Relaxed structures: Pnma Ni2Ge(001) on P42/nmc ZrO2(100)

3 cells of Ni2Ge(001) on 3 of ZrO2(100), with [1-10] along [011]; the film is strained by +1.0% and −3.2% in the plane and +1.6% along its normal. The learned potential PET-MAD placed the film on the substrate, for up to three pairs of terminations. DFT then relaxed up to 6 Å on each side of the interface, with the rest of the substrate held and the rest of the film rigid, and the same atoms of each slab alone.

The interface (24 Ge, 48 Ni, 66 O and 33 Zr atoms), relaxed in r2SCAN+rVV10:
171
Lattice="3.5958 5.2012 0 -7.1917 5.2012 0 0 0 48" pbc="T T F"
O -1.799 3.429 7.328
O 1.797 3.429 7.328
O -5.395 6.178 7.273
O -1.799 6.178 7.273
O 1.797 6.178 7.273
O -1.799 8.63 7.328
Zr 0 2.107 7.612
Zr -3.596 7.309 7.612
Zr 0 7.309 7.612
Zr -5.393 4.759 8.878
Zr -1.797 4.759 8.878
Zr 1.799 4.759 8.878
O 0.001 0.749 9.132
O -3.594 5.95 9.132
O 0.001 5.95 9.132
O -3.597 3.389 9.165
O -0.001 3.389 9.165
O -3.597 8.59 9.165
O -5.396 4.185 10.942
O -1.8 4.185 10.942
O 1.796 4.185 10.942
O -1.797 1.598 11.096
Zr 0.003 2.546 11.099
O -5.393 6.799 11.096
O -1.797 6.799 11.096
Zr -3.593 7.747 11.099
Zr 0.003 7.747 11.099
O 0 1.041 12.784
O -3.596 3.642 12.784
O 0 3.642 12.784
Zr -5.394 5.201 12.784
Zr -1.798 5.201 12.784
Zr 1.798 5.201 12.784
O -3.596 6.242 12.784
O 0 6.242 12.784
O -3.596 8.843 12.784
O -1.798 1.56 14.582
Zr -3.596 2.601 14.582
Zr 0 2.601 14.582
O -5.394 4.16 14.582
O -1.798 4.16 14.582
O 1.798 4.16 14.582
O -5.394 6.761 14.582
O -1.798 6.761 14.582
Zr -3.596 7.802 14.582
O 0 1.041 16.38
O -3.596 3.642 16.38
O 0 3.642 16.38
Zr -5.394 5.201 16.38
Zr -1.798 5.201 16.38
Zr 1.798 5.201 16.38
O -3.596 6.242 16.38
O 0 6.242 16.38
O -3.596 8.843 16.38
O -1.798 1.56 18.178
Zr -3.596 2.601 18.178
Zr 0 2.601 18.178
O -5.394 4.16 18.178
O -1.798 4.16 18.178
O 1.798 4.16 18.178
O -5.394 6.761 18.178
O -1.798 6.761 18.178
Zr -3.596 7.802 18.178
O 0 1.041 19.976
O -3.596 3.642 19.976
O 0 3.642 19.976
Zr -5.394 5.201 19.976
Zr -1.798 5.201 19.976
Zr 1.798 5.201 19.976
O -3.596 6.242 19.976
O 0 6.242 19.976
O -3.596 8.843 19.976
O -1.779 1.586 21.663
Zr 0.01 2.556 21.691
O -1.806 4.175 21.732
Zr 0.028 7.753 21.715
O -5.495 4.187 21.835
O 1.846 4.179 21.799
O -5.38 6.767 21.761
O -1.806 6.779 21.799
Zr -3.612 7.823 21.773
O -3.55 3.628 23.495
O -0.05 3.617 23.464
O 0.09 6.213 23.502
O -0.008 0.985 23.594
Zr -1.771 5.084 23.619
O -3.6 6.168 23.605
Zr -5.386 5.109 23.71
O -3.718 8.797 23.73
Zr 1.774 5.035 23.774
Zr -0.044 2.489 25.17
O -1.679 6.504 25.196
Zr 0.105 7.662 25.16
O -5.355 6.715 25.348
Zr -3.377 7.543 25.303
O -1.746 1.331 25.444
O -5.289 3.854 25.381
O -1.854 3.883 25.398
O 1.19 4.147 25.543
Ni 0.336 4.897 27.131
Ni -4.745 3.486 27.241
Ni -5.695 6.777 27.256
Ni -1.143 0.857 27.443
Ni -2.24 4.091 27.39
Ni -3.413 7.668 27.889
Ge -1.606 6.304 28.01
Ge -0.317 2.892 28.219
Ge -2.933 9.92 28.153
Ni 0.476 7.164 28.467
Ni 1.886 3.737 28.7
Ni -4.147 5.45 28.663
Ni -0.366 4.891 29.5
Ni 0.882 1.401 29.589
Ni -1.539 8.362 29.57
Ge -2.889 3.914 29.78
Ge 1.839 5.752 29.805
Ge -4.172 7.391 30.042
Ni -1.077 2.674 30.623
Ni -2.286 6.109 30.61
Ni -3.522 9.615 30.629
Ni 0.117 7.012 31.138
Ni 1.291 3.528 31.248
Ni -4.685 5.264 31.235
Ge 0.62 1.34 31.911
Ge -0.561 4.839 31.873
Ge -1.74 8.285 31.89
Ni -2.744 4.002 32.225
Ni 2.022 5.747 32.231
Ni -3.915 7.49 32.324
Ni -0.556 2.881 33.18
Ni -1.755 6.349 33.18
Ni -2.954 9.816 33.18
Ge -2.736 2.067 33.558
Ge 2.058 3.8 33.558
Ge -3.935 5.534 33.558
Ni -4.592 3.366 34.242
Ni 0.203 5.099 34.242
Ni -5.79 6.833 34.242
Ni -0.996 0.764 34.849
Ni -2.194 4.232 34.849
Ni -3.393 7.699 34.849
Ge -0.34 2.933 35.534
Ge -6.333 4.667 35.534
Ge -1.538 6.401 35.534
Ni 1.837 3.74 35.892
Ni -4.157 5.474 35.892
Ni 0.638 7.207 35.892
Ni 0.876 1.419 36.837
Ni -0.322 4.886 36.837
Ni -1.521 8.354 36.837
Ge -2.912 3.965 37.195
Ge 1.883 5.698 37.195
Ge -4.11 7.432 37.195
Ni -1.064 2.674 37.889
Ni -2.263 6.141 37.889
Ni -3.461 9.609 37.889
Ni 1.344 3.549 38.385
Ni -4.649 5.282 38.385
Ni 0.145 7.016 38.385
Ge 0.782 1.401 39.25
Ge -0.417 4.869 39.25
Ge -1.616 8.336 39.25
Ni -2.673 4.054 39.569
Ni 2.121 5.788 39.569
Ni -3.872 7.522 39.569
Ni -0.546 2.878 40.368
Ni -1.745 6.346 40.368
Ni -2.944 9.813 40.368
Ge 1.886 3.761 40.792
Ge -4.107 5.495 40.792
Ge 0.687 7.229 40.792

The strained slab of Pnma Ni2Ge(001) alone (24 Ge and 48 Ni atoms), relaxed in r2SCAN+rVV10:
72
Lattice="3.5958 5.2012 0 -7.1917 5.2012 0 0 0 26.88" pbc="T T F"
Ni -4.495 3.39 6.685
Ni 0.3 5.126 6.684
Ni -5.69 6.861 6.684
Ni -2.255 4.204 7.13
Ni 2.538 5.945 7.133
Ni -3.454 7.681 7.13
Ge -0.349 2.938 7.315
Ge -6.343 4.675 7.316
Ge -1.556 6.402 7.312
Ni 1.788 3.72 8.012
Ni -4.2 5.454 8.009
Ni 0.583 7.183 8.014
Ni 0.768 1.381 8.953
Ni -0.434 4.846 8.953
Ni -1.632 8.315 8.953
Ge -3.005 3.931 9.306
Ge 1.788 5.666 9.307
Ge -4.202 7.401 9.306
Ni -1.155 2.644 10.021
Ni -2.354 6.112 10.021
Ni -3.553 9.582 10.02
Ni 1.242 3.515 10.573
Ni -4.75 5.248 10.572
Ni 0.042 6.982 10.575
Ge 0.561 1.326 11.278
Ge -0.638 4.793 11.278
Ge -1.837 8.261 11.278
Ni -2.829 3.984 11.667
Ni 1.966 5.717 11.668
Ni -4.028 7.451 11.667
Ni -0.658 2.845 12.569
Ni -1.857 6.312 12.569
Ni -3.055 9.78 12.569
Ge 1.957 3.764 12.946
Ge -4.036 5.498 12.946
Ge 0.758 7.231 12.946
Ni 0.101 5.063 13.63
Ni -5.892 6.796 13.63
Ni -1.097 8.53 13.63
Ni -2.296 4.195 14.237
Ni 2.499 5.929 14.237
Ni -3.494 7.663 14.237
Ge -0.441 2.897 14.922
Ge -1.64 6.364 14.922
Ge -2.838 9.832 14.922
Ni 1.735 3.704 15.281
Ni -4.258 5.437 15.281
Ni 0.536 7.171 15.281
Ni 0.775 1.382 16.226
Ni -0.424 4.85 16.226
Ni -1.622 8.317 16.226
Ge -3.013 3.928 16.583
Ge 1.781 5.662 16.583
Ge -4.212 7.396 16.583
Ni -1.166 2.637 17.277
Ni -2.364 6.105 17.277
Ni -3.563 9.572 17.277
Ni 1.242 3.512 17.773
Ni -4.751 5.246 17.773
Ni 0.044 6.979 17.773
Ge 0.68 1.365 18.639
Ge -0.519 4.832 18.639
Ge -1.717 8.3 18.639
Ni -2.775 4.018 18.957
Ni 2.02 5.752 18.957
Ni -3.973 7.485 18.957
Ni -0.648 2.842 19.757
Ni -1.847 6.309 19.757
Ni -3.045 9.777 19.757
Ge 1.784 3.725 20.18
Ge -4.209 5.459 20.18
Ge 0.586 7.192 20.18

The interface (24 Ge, 48 Ni, 66 O and 33 Zr atoms), relaxed in r2SCAN+rVV10:
171
Lattice="3.5958 5.2012 0 -7.1917 5.2012 0 0 0 48" pbc="T T F"
O -1.799 3.429 7.318
O 1.797 3.429 7.318
O -5.395 6.178 7.263
O -1.799 6.178 7.263
O 1.797 6.178 7.263
O -1.799 8.63 7.318
Zr 0 2.107 7.603
Zr -3.596 7.309 7.603
Zr 0 7.309 7.603
Zr -5.393 4.759 8.868
Zr -1.797 4.759 8.868
Zr 1.799 4.759 8.868
O 0.001 0.749 9.122
O -3.594 5.95 9.122
O 0.001 5.95 9.122
O -3.597 3.389 9.155
O -0.001 3.389 9.155
O -3.597 8.59 9.155
O -5.396 4.185 10.932
O -1.8 4.185 10.932
O 1.796 4.185 10.932
O -1.797 1.598 11.086
Zr 0.003 2.546 11.089
O -5.393 6.799 11.086
O -1.797 6.799 11.086
Zr -3.593 7.747 11.089
Zr 0.003 7.747 11.089
O 0 1.041 12.774
O -3.596 3.642 12.774
O 0 3.642 12.774
Zr -5.394 5.201 12.774
Zr -1.798 5.201 12.774
Zr 1.798 5.201 12.774
O -3.596 6.242 12.774
O 0 6.242 12.774
O -3.596 8.843 12.774
O -1.798 1.56 14.572
Zr -3.596 2.601 14.572
Zr 0 2.601 14.572
O -5.394 4.16 14.572
O -1.798 4.16 14.572
O 1.798 4.16 14.572
O -5.394 6.761 14.572
O -1.798 6.761 14.572
Zr -3.596 7.802 14.572
O 0 1.041 16.37
O -3.596 3.642 16.37
O 0 3.642 16.37
Zr -5.394 5.201 16.37
Zr -1.798 5.201 16.37
Zr 1.798 5.201 16.37
O -3.596 6.242 16.37
O 0 6.242 16.37
O -3.596 8.843 16.37
O -1.798 1.56 18.168
Zr -3.596 2.601 18.168
Zr 0 2.601 18.168
O -5.394 4.16 18.168
O -1.798 4.16 18.168
O 1.798 4.16 18.168
O -5.394 6.761 18.168
O -1.798 6.761 18.168
Zr -3.596 7.802 18.168
O 0 1.041 19.966
O -3.596 3.642 19.966
O 0 3.642 19.966
Zr -5.394 5.201 19.966
Zr -1.798 5.201 19.966
Zr 1.798 5.201 19.966
O -3.596 6.242 19.966
O 0 6.242 19.966
O -3.596 8.843 19.966
O -1.783 1.586 21.671
Zr -0.01 2.591 21.72
O -5.411 4.165 21.73
O -5.403 6.775 21.748
Zr -3.578 7.757 21.71
Zr 0.024 7.772 21.712
O -1.79 4.17 21.778
O 1.771 4.177 21.817
O -1.77 6.76 21.753
O -0.023 0.977 23.547
O -3.684 3.595 23.524
O -3.586 6.16 23.478
O -3.531 8.791 23.53
O -0.066 3.618 23.631
Zr -5.379 5.052 23.628
O 0.115 6.185 23.587
Zr 1.834 5.049 23.73
Zr -1.771 5.129 23.684
O -1.735 6.675 25.135
Zr 0.167 2.38 25.19
O -5.349 6.513 25.182
Zr -3.555 7.577 25.163
Zr 0.078 7.707 25.24
O -1.713 1.449 25.41
O 1.901 3.845 25.421
O -2.156 4.121 25.481
O -1.869 9.147 25.486
Ni -2.785 4.798 27.254
Ni -4.566 8.734 27.34
Ni -1.875 1.401 27.389
Ge -5.7 4.139 27.39
Ge -0.762 5.859 27.674
Ge 0.293 2.359 27.937
Ni -2.66 7.205 28.328
Ni -3.88 2.856 28.358
Ni -4.981 6.179 28.361
Ni 0.877 4.556 28.642
Ni -0.189 0.214 28.915
Ni -1.426 3.606 29.078
Ge -3.265 5.023 29.554
Ge -4.366 8.345 29.623
Ge 1.416 6.668 29.692
Ni -5.541 4.083 29.977
Ni -0.869 5.919 30.05
Ni 0.603 2.425 30.197
Ni -3.343 3.059 30.915
Ni 1.572 4.722 30.977
Ni -4.543 6.395 30.956
Ge -0.673 3.972 31.344
Ge -6.743 5.608 31.311
Ge -1.904 7.436 31.358
Ni -1.364 1.785 32.008
Ni -2.566 5.24 31.991
Ni -3.761 8.633 32.023
Ni -4.97 4.36 32.633
Ni -0.165 6.089 32.635
Ni 1.033 2.619 32.672
Ge -3.112 3.061 33.311
Ge 1.682 4.795 33.311
Ge -4.311 6.529 33.311
Ni 0.264 0.408 33.688
Ni -0.934 3.876 33.688
Ni -2.133 7.343 33.688
Ni -1.912 1.535 34.596
Ni -3.111 5.002 34.596
Ni -4.309 8.47 34.596
Ge 0.268 2.349 34.974
Ge -0.931 5.817 34.974
Ge -2.13 9.284 34.974
Ni 0.925 4.518 35.658
Ni -5.069 6.252 35.658
Ni -0.274 7.986 35.658
Ni -1.493 3.651 36.21
Ni 3.302 5.385 36.21
Ni -2.691 7.118 36.21
Ge -3.32 4.948 36.985
Ge 1.474 6.682 36.985
Ge -4.519 8.416 36.985
Ni 0.483 2.409 37.297
Ni -5.51 4.143 37.297
Ni -0.716 5.877 37.297
Ni -3.361 2.987 38.257
Ni 1.434 4.721 38.257
Ni -4.559 6.455 38.257
Ge -0.833 3.893 38.54
Ge -6.826 5.627 38.54
Ge -2.032 7.361 38.54
Ni -1.479 1.716 39.493
Ni -2.678 5.184 39.493
Ni -3.876 8.651 39.493
Ni 0.95 2.588 39.777
Ni -5.043 4.322 39.777
Ni -0.249 6.056 39.777
Ge -3.263 3.01 40.697
Ge 1.532 4.744 40.697
Ge -4.461 6.478 40.697
Ni 0.229 0.383 40.784
Ni -0.969 3.851 40.784
Ni -2.168 7.318 40.784

The strained slab of Pnma Ni2Ge(001) alone (24 Ge and 48 Ni atoms), relaxed in r2SCAN+rVV10:
72
Lattice="3.5958 5.2012 0 -7.1917 5.2012 0 0 0 26.88" pbc="T T F"
Ni -1.716 1.592 6.792
Ni -2.914 5.06 6.793
Ni -4.112 8.528 6.793
Ge 0.563 2.422 6.861
Ge -5.429 4.157 6.861
Ge -0.635 5.89 6.86
Ni -3.628 2.855 7.783
Ni 1.166 4.588 7.783
Ni -4.827 6.322 7.783
Ni 0.007 0.262 8.056
Ni -1.191 3.73 8.055
Ni -2.389 7.197 8.054
Ge -1.874 1.538 9.03
Ge -3.073 5.005 9.03
Ge -4.272 8.471 9.03
Ni 0.638 2.439 9.322
Ni -5.354 4.173 9.322
Ni -0.56 5.907 9.321
Ni -3.192 3.019 10.271
Ni 1.604 4.753 10.271
Ni -4.392 6.485 10.271
Ge -0.581 3.952 10.603
Ge -6.576 5.685 10.602
Ge -1.78 7.419 10.602
Ni -1.213 1.782 11.331
Ni -2.412 5.249 11.33
Ni -3.61 8.715 11.33
Ni 1.164 2.642 11.932
Ni -4.83 4.376 11.932
Ni -0.035 6.109 11.932
Ge -2.974 3.082 12.612
Ge 1.82 4.816 12.612
Ge -4.173 6.55 12.612
Ni -0.796 3.897 12.989
Ni -6.789 5.631 12.989
Ni -1.994 7.364 12.989
Ni -1.774 1.556 13.898
Ni -2.972 5.023 13.898
Ni -4.171 8.491 13.898
Ge 0.406 2.371 14.275
Ge -5.587 4.104 14.275
Ge -0.793 5.838 14.275
Ni -3.732 2.805 14.959
Ni 1.063 4.539 14.959
Ni -4.93 6.273 14.959
Ni -0.156 0.204 15.511
Ni -1.354 3.672 15.511
Ni -2.553 7.139 15.511
Ge -1.984 1.502 16.287
Ge -3.182 4.969 16.287
Ge -4.381 8.437 16.287
Ni 0.621 2.431 16.598
Ni -5.372 4.164 16.598
Ni -0.577 5.898 16.598
Ni -3.222 3.009 17.558
Ni 1.572 4.742 17.558
Ni -4.421 6.476 17.558
Ge -0.695 3.914 17.842
Ge -6.688 5.648 17.842
Ge -1.893 7.382 17.842
Ni -1.341 1.737 18.794
Ni -2.539 5.205 18.794
Ni -3.738 8.672 18.794
Ni 1.088 2.609 19.078
Ni -4.905 4.343 19.078
Ni -0.111 6.077 19.078
Ge -3.124 3.031 19.998
Ge 1.67 4.765 19.998
Ge -4.323 6.499 19.998
Ni -0.831 3.872 20.085
Ni -6.824 5.606 20.085
Ni -2.029 7.339 20.085

The interface (24 Ge, 48 Ni, 66 O and 33 Zr atoms), relaxed in r2SCAN+rVV10:
171
Lattice="3.5958 5.2012 0 -7.1917 5.2012 0 0 0 48" pbc="T T F"
O -5.395 6.178 7.23
O -1.799 6.178 7.23
O 1.797 6.178 7.23
O -1.799 3.429 7.285
O 1.797 3.429 7.285
O -1.799 8.63 7.285
Zr 0 2.107 7.569
Zr -3.596 7.309 7.569
Zr 0 7.309 7.569
Zr -5.393 4.759 8.835
Zr -1.797 4.759 8.835
Zr 1.799 4.759 8.835
O 0.001 0.749 9.089
O -3.597 3.389 9.122
O -0.001 3.389 9.122
O -3.594 5.95 9.089
O 0.001 5.95 9.089
O -3.597 8.59 9.122
O -5.396 4.185 10.898
O -1.8 4.185 10.898
O 1.796 4.185 10.898
O -1.797 1.598 11.053
Zr 0.003 2.546 11.056
O -5.393 6.799 11.053
O -1.797 6.799 11.053
Zr -3.593 7.747 11.056
Zr 0.003 7.747 11.056
O 0 1.041 12.74
O -3.596 3.642 12.74
O 0 3.642 12.74
Zr -5.394 5.201 12.74
Zr -1.798 5.201 12.74
Zr 1.798 5.201 12.74
O -3.596 6.242 12.74
O 0 6.242 12.74
O -3.596 8.843 12.74
O -1.798 1.56 14.539
Zr -3.596 2.601 14.539
Zr 0 2.601 14.539
O -5.394 4.16 14.539
O -1.798 4.16 14.539
O 1.798 4.16 14.539
O -5.394 6.761 14.539
O -1.798 6.761 14.539
Zr -3.596 7.802 14.539
O 0 1.041 16.336
O -3.596 3.642 16.336
O 0 3.642 16.336
Zr -5.394 5.201 16.336
Zr -1.798 5.201 16.336
Zr 1.798 5.201 16.336
O -3.596 6.242 16.336
O 0 6.242 16.336
O -3.596 8.843 16.336
O -1.798 1.56 18.134
Zr -3.596 2.601 18.134
Zr 0 2.601 18.134
O -5.394 4.16 18.134
O -1.798 4.16 18.134
O 1.798 4.16 18.134
O -5.394 6.761 18.134
O -1.798 6.761 18.134
Zr -3.596 7.802 18.134
O 0 1.041 19.932
O -3.596 3.642 19.932
O 0 3.642 19.932
Zr -5.394 5.201 19.932
Zr -1.798 5.201 19.932
Zr 1.798 5.201 19.932
O -3.596 6.242 19.932
O 0 6.242 19.932
O -3.596 8.843 19.932
O -1.815 1.566 21.703
Zr -0.005 2.557 21.674
O -5.416 4.183 21.72
O 1.838 4.183 21.727
O -5.393 6.774 21.737
O -1.781 6.774 21.674
Zr -3.583 7.777 21.678
Zr -0.014 7.795 21.695
O -1.812 4.152 21.762
O -0.069 1.006 23.532
O -3.736 3.616 23.545
O 0.102 3.641 23.478
O -3.524 6.158 23.527
O -3.585 8.796 23.511
Zr 1.789 5.078 23.61
O 0.023 6.232 23.6
Zr -1.751 5.04 23.661
Zr -5.419 5.053 23.672
Zr 0.034 2.456 25.147
Zr -3.576 7.544 25.144
O -1.782 3.751 25.175
O -5.396 6.533 25.162
Zr -0.037 7.704 25.247
O 1.845 3.864 25.365
O -1.754 6.456 25.42
O -1.903 9.02 25.409
O 1.79 6.497 25.454
Ge 2.216 3.942 27.306
Ni -1.968 6.189 27.338
Ni -2.55 9.09 27.32
Ge -1.66 1.493 27.401
Ge -3.921 4.919 27.652
Ni 0.294 2.683 27.892
Ni -3.469 2.737 28.209
Ni -4.359 7.124 28.311
Ge -1.285 4.193 28.547
Ni 0.81 5.136 28.634
Ge -6.37 5.887 28.791
Ge -2.045 7.677 29.08
Ni -3.836 9.18 29.632
Ni -1.396 2.027 29.743
Ni -2.771 5.543 29.683
Ni 1.006 2.969 30.199
Ni -5.017 4.492 30.299
Ni -0.352 6.507 30.354
Ge -3.075 3.378 30.849
Ge 1.585 5.158 30.873
Ge -4.478 6.793 30.857
Ni -0.919 4.221 31.103
Ni 0.261 0.748 31.201
Ni -2.35 7.611 31.381
Ni -1.999 1.85 32.223
Ni -3.236 5.284 32.183
Ni -4.468 8.779 32.161
Ge 0.157 2.669 32.533
Ge -5.869 4.387 32.578
Ge -1.069 6.084 32.582
Ni -4 3.089 33.241
Ni 0.794 4.822 33.241
Ni -5.199 6.556 33.241
Ni -0.405 0.489 33.846
Ni -1.604 3.956 33.846
Ni -2.803 7.424 33.846
Ge -2.261 1.785 34.532
Ge -3.459 5.253 34.532
Ge -4.658 8.72 34.532
Ni 0.355 2.704 34.909
Ni -5.638 4.438 34.909
Ni -0.843 6.172 34.909
Ni -3.461 3.312 35.818
Ni 1.333 5.045 35.818
Ni -4.66 6.779 35.818
Ge 0.338 0.759 36.199
Ge -0.861 4.226 36.199
Ge -2.06 7.694 36.199
Ni -1.528 2.047 36.908
Ni -2.727 5.515 36.908
Ni -3.925 8.982 36.908
Ni 0.862 2.909 37.451
Ni -5.131 4.643 37.451
Ni -0.337 6.377 37.451
Ge -3.27 3.36 38.163
Ge 1.525 5.094 38.163
Ge -4.468 6.827 38.163
Ni 0.13 0.697 38.524
Ni -1.069 4.164 38.524
Ni -2.268 7.632 38.524
Ni -2.102 1.826 39.474
Ni -3.301 5.294 39.474
Ni -4.499 8.761 39.474
Ge 0.049 2.609 40.154
Ge -5.944 4.343 40.154
Ge -1.15 6.077 40.154
Ni -4.061 3.064 40.328
Ni 0.734 4.798 40.328
Ni -5.259 6.532 40.328
Ni -1.809 3.888 40.786
Ni 2.985 5.622 40.786
Ni -3.008 7.356 40.786

The strained slab of Pnma Ni2Ge(001) alone (24 Ge and 48 Ni atoms), relaxed in r2SCAN+rVV10:
72
Lattice="3.5958 5.2012 0 -7.1917 5.2012 0 0 0 26.88" pbc="T T F"
Ge -2.068 1.838 6.658
Ge -3.267 5.304 6.658
Ge -4.465 8.772 6.658
Ni 0.437 2.749 7.125
Ni -5.556 4.482 7.124
Ni -0.761 6.216 7.125
Ni -3.463 3.29 7.934
Ni 1.332 5.024 7.934
Ni -4.662 6.758 7.934
Ge 0.294 0.75 8.229
Ge -0.903 4.218 8.23
Ge -2.103 7.685 8.229
Ni -1.491 2.062 9.036
Ni -2.69 5.528 9.035
Ni -3.888 8.996 9.036
Ni 0.919 2.937 9.62
Ni -5.074 4.67 9.619
Ni -0.279 6.404 9.62
Ge -3.222 3.381 10.293
Ge 1.573 5.115 10.293
Ge -4.421 6.848 10.293
Ni 0.179 0.724 10.638
Ni -1.02 4.191 10.638
Ni -2.219 7.659 10.638
Ni -2.008 1.864 11.582
Ni -3.207 5.331 11.582
Ni -4.405 8.799 11.582
Ge 0.168 2.665 11.951
Ge -5.825 4.399 11.951
Ge -1.031 6.132 11.951
Ni -3.97 3.11 12.641
Ni 0.825 4.844 12.641
Ni -5.169 6.578 12.641
Ni -0.375 0.51 13.247
Ni -1.574 3.978 13.247
Ni -2.772 7.445 13.247
Ge -2.231 1.807 13.932
Ge -3.429 5.274 13.932
Ge -4.628 8.742 13.932
Ni 0.386 2.726 14.309
Ni -5.607 4.46 14.309
Ni -0.813 6.193 14.309
Ni -3.431 3.333 15.218
Ni 1.363 5.067 15.218
Ni -4.63 6.801 15.218
Ge 0.368 0.78 15.599
Ge -0.831 4.248 15.599
Ge -2.029 7.715 15.599
Ni -1.498 2.069 16.309
Ni -2.696 5.536 16.309
Ni -3.895 9.004 16.309
Ni 0.892 2.931 16.851
Ni -5.101 4.664 16.851
Ni -0.307 6.398 16.851
Ge -3.239 3.381 17.564
Ge 1.555 5.115 17.564
Ge -4.438 6.849 17.564
Ni 0.16 0.718 17.924
Ni -1.039 4.186 17.924
Ni -2.237 7.653 17.924
Ni -2.072 1.848 18.874
Ni -3.271 5.315 18.874
Ni -4.469 8.783 18.874
Ge 0.079 2.631 19.554
Ge -5.914 4.364 19.554
Ge -1.12 6.098 19.554
Ni -4.03 3.086 19.729
Ni 0.764 4.82 19.729
Ni -5.229 6.553 19.729
Ni -0.58 0.442 20.186
Ni -1.779 3.91 20.186
Ni -2.977 7.377 20.186
